Relaxed surfaces of NbMnPd6 (P4/mmm)

Miller indices refer to the conventional cell with roughly a = 4.0 Å, c = 7.9 Å. A slab's termination, or an adsorbate's site, needn't be the most stable one. Unless it was free, the lattice is the bulk crystal's, which may come from another functional.

A (112) slab with Nb2Pd14 beyond the crystal's formula (3 Mn, 5 Nb and 32 Pd atoms, net moment 14.3 μB), relaxed in r2SCAN:
40
Lattice="5.5539 0 0 0 9.5988 0 0 0 23.8809" pbc="T T F"
Pd 1.404 0.716 7.42
Pd 4.15 0.716 7.42
Pd 1.39 5.624 7.409
Pd 4.164 5.624 7.409
Pd 0 7.942 7.359
Pd 0 3.157 7.45
Pd 2.777 3.161 7.486
Nb 2.777 8.056 7.604
Mn 2.777 1.575 9.64
Nb 0 6.366 9.564
Pd 0 1.577 9.716
Pd 1.382 4.022 9.717
Pd 4.172 4.022 9.717
Pd 2.777 6.384 9.66
Pd 1.376 8.748 9.671
Pd 4.178 8.748 9.671
Pd 0 4.778 11.94
Nb 2.777 4.778 11.94
Pd 1.388 7.142 11.907
Pd 4.166 7.142 11.907
Mn 0 9.578 11.94
Pd 2.777 9.578 11.94
Pd 1.388 2.415 11.974
Pd 4.166 2.415 11.974
Pd 1.376 0.809 14.21
Pd 4.178 0.809 14.21
Pd 2.777 3.173 14.221
Pd 1.382 5.535 14.164
Pd 4.172 5.535 14.164
Pd 0 7.98 14.165
Mn 2.777 7.982 14.241
Nb 0 3.191 14.317
Nb 2.777 1.501 16.276
Pd 0 6.4 16.43
Pd 2.777 6.396 16.395
Pd 0 1.615 16.522
Pd 1.39 3.933 16.472
Pd 4.164 3.933 16.472
Pd 1.404 8.841 16.461
Pd 4.15 8.841 16.461

A (112) slab with Mn2Pd14 beyond the crystal's formula (5 Mn, 3 Nb and 32 Pd atoms, net moment 24.5 μB), relaxed in r2SCAN:
40
Lattice="5.5539 0 0 0 9.5988 0 0 0 23.8809" pbc="T T F"
Pd 1.373 5.577 7.448
Pd 4.181 5.577 7.448
Pd 0 7.971 7.441
Pd 2.777 7.988 7.439
Pd 1.396 0.804 7.474
Pd 4.158 0.804 7.474
Mn 0 3.155 7.482
Pd 2.777 3.169 7.491
Nb 0 6.425 9.574
Pd 0 1.592 9.709
Mn 2.777 1.565 9.656
Pd 1.385 4.021 9.715
Pd 4.169 4.021 9.715
Pd 2.777 6.381 9.708
Pd 1.372 8.753 9.71
Pd 4.182 8.753 9.71
Pd 0 4.778 11.94
Nb 2.777 4.778 11.94
Pd 1.388 7.141 11.929
Pd 4.166 7.141 11.929
Mn 0 9.578 11.94
Pd 2.777 9.578 11.94
Pd 1.388 2.416 11.951
Pd 4.166 2.416 11.951
Pd 1.372 0.804 14.171
Pd 4.182 0.804 14.171
Pd 2.777 3.176 14.172
Pd 1.385 5.536 14.166
Pd 4.169 5.536 14.166
Pd 0 7.965 14.172
Mn 2.777 7.992 14.225
Nb 0 3.132 14.307
Pd 0 1.586 16.44
Pd 2.777 1.569 16.442
Pd 1.373 3.98 16.433
Pd 4.181 3.98 16.433
Mn 0 6.401 16.399
Pd 2.777 6.388 16.39
Pd 1.396 8.753 16.407
Pd 4.158 8.753 16.407

A (112) slab (5 Mn, 5 Nb and 30 Pd atoms, net moment 23.2 μB), relaxed in r2SCAN:
40
Lattice="5.5539 0 0 0 9.5988 0 0 0 23.8809" pbc="T T F"
Pd 1.41 0.737 7.427
Pd 4.144 0.737 7.427
Pd 1.384 5.629 7.402
Pd 4.17 5.629 7.402
Pd 0 7.96 7.363
Mn 0 3.17 7.477
Pd 2.777 3.164 7.481
Nb 2.777 8.022 7.602
Mn 2.777 1.57 9.648
Nb 0 6.373 9.557
Pd 0 1.587 9.683
Pd 1.385 4.021 9.703
Pd 4.169 4.021 9.703
Pd 2.777 6.384 9.674
Pd 1.378 8.746 9.672
Pd 4.176 8.746 9.672
Pd 0 4.778 11.94
Nb 2.777 4.778 11.94
Pd 1.386 7.143 11.919
Pd 4.168 7.143 11.919
Mn 0 9.578 11.94
Pd 2.777 9.578 11.94
Pd 1.386 2.414 11.962
Pd 4.168 2.414 11.962
Pd 1.378 0.811 14.209
Pd 4.176 0.811 14.209
Pd 2.777 3.173 14.207
Pd 1.385 5.536 14.178
Pd 4.169 5.536 14.178
Pd 0 7.97 14.198
Mn 2.777 7.987 14.233
Nb 0 3.184 14.324
Nb 2.777 1.535 16.279
Mn 0 6.387 16.404
Pd 2.777 6.393 16.4
Pd 0 1.597 16.518
Pd 1.384 3.928 16.479
Pd 4.17 3.928 16.479
Pd 1.41 8.82 16.454
Pd 4.144 8.82 16.454

A (112) slab with Mn4Pd12 beyond the crystal's formula (7 Mn, 3 Nb and 30 Pd atoms, net moment 33.1 μB), relaxed in r2SCAN:
40
Lattice="5.5539 0 0 0 9.5988 0 0 0 23.8809" pbc="T T F"
Pd 1.377 5.585 7.435
Pd 4.177 5.585 7.435
Pd 0 7.973 7.418
Pd 1.397 0.793 7.466
Pd 4.157 0.793 7.466
Mn 0 3.16 7.499
Pd 2.777 3.17 7.483
Mn 2.777 8.004 7.496
Nb 0 6.419 9.573
Pd 0 1.587 9.715
Mn 2.777 1.564 9.661
Pd 1.385 4.015 9.712
Pd 4.169 4.015 9.712
Pd 2.777 6.369 9.692
Pd 1.376 8.753 9.693
Pd 4.178 8.753 9.693
Pd 0 4.778 11.94
Nb 2.777 4.778 11.94
Pd 1.389 7.139 11.917
Pd 4.165 7.139 11.917
Mn 0 9.578 11.94
Pd 2.777 9.578 11.94
Pd 1.389 2.418 11.964
Pd 4.165 2.418 11.964
Pd 1.376 0.804 14.187
Pd 4.178 0.804 14.187
Pd 2.777 3.188 14.189
Pd 1.385 5.542 14.169
Pd 4.169 5.542 14.169
Pd 0 7.97 14.165
Mn 2.777 7.993 14.22
Nb 0 3.138 14.308
Mn 2.777 1.553 16.385
Pd 1.377 3.972 16.446
Pd 4.177 3.972 16.446
Mn 0 6.397 16.381
Pd 2.777 6.387 16.398
Pd 1.397 8.764 16.415
Pd 4.157 8.764 16.415
Pd 0 1.584 16.463
